ScMg2Se3F (P-6m2)

ScMg2Se3F was modelled from ScZn2Te3F (P-6m2; itself a randomly generated crystal) by replacing Te by Se, then replacing Zn by Mg.

The geometry is from PBEsol (VASP, 520 eV cutoff) under symmetry constraints. Values from the machine-learned potential PET-OMat-S follow a separate relaxation.

Computing times, on virtual CPUs of a shared server
Method | k-points | One run
PBEsol (VASP) | 12×12×4 | 2.9 min on 1 CPU
PET-OMat-S | n/a | under 1 s on 1 CPU
One run is the wall time to compute the 7-atom cell from scratch, at fixed geometry with those k-points, plus any analysis of its bands, orbitals and charges, which differs between methods.

data_ScMg2Se3F
_symmetry_space_group_name_H-M 'P-6m2'
_symmetry_Int_Tables_number 187
_cell_length_a 3.788
_cell_length_b 3.788
_cell_length_c 10.189
_cell_angle_alpha 90
_cell_angle_beta 90
_cell_angle_gamma 120
loop_
_atom_site_label
_atom_site_fract_x
_atom_site_fract_y
_atom_site_fract_z
F1 0 0 0.5
Sc1 0.6667 0.3333 0.5
Mg1 0 0 0.1578
Se1 0.3333 0.6667 0.3118
Se2 0.6667 0.3333 0

Mg has 6 Se at 2.69 to 2.71 Å.

At 0 K, PET-OMat-S finds no imaginary vibration in a supercell of 28 atoms.

Property | PBEsol | PET-OMat-S
Band gap (eV) | 1.50 | n/a
Formation energy (eV/atom) | −1.803 | n/a
Volume per atom (Å³) | 18.09 | 18.81
Bulk modulus (GPa) | n/a | 73
Harmonic-mean electron mass (m_e) | 0.665 | n/a
Harmonic-mean hole mass (m_e) | 0.50 | n/a

In PBEsol the gap is direct; the valence edge is mainly Se p; the conduction edge is mainly Sc d.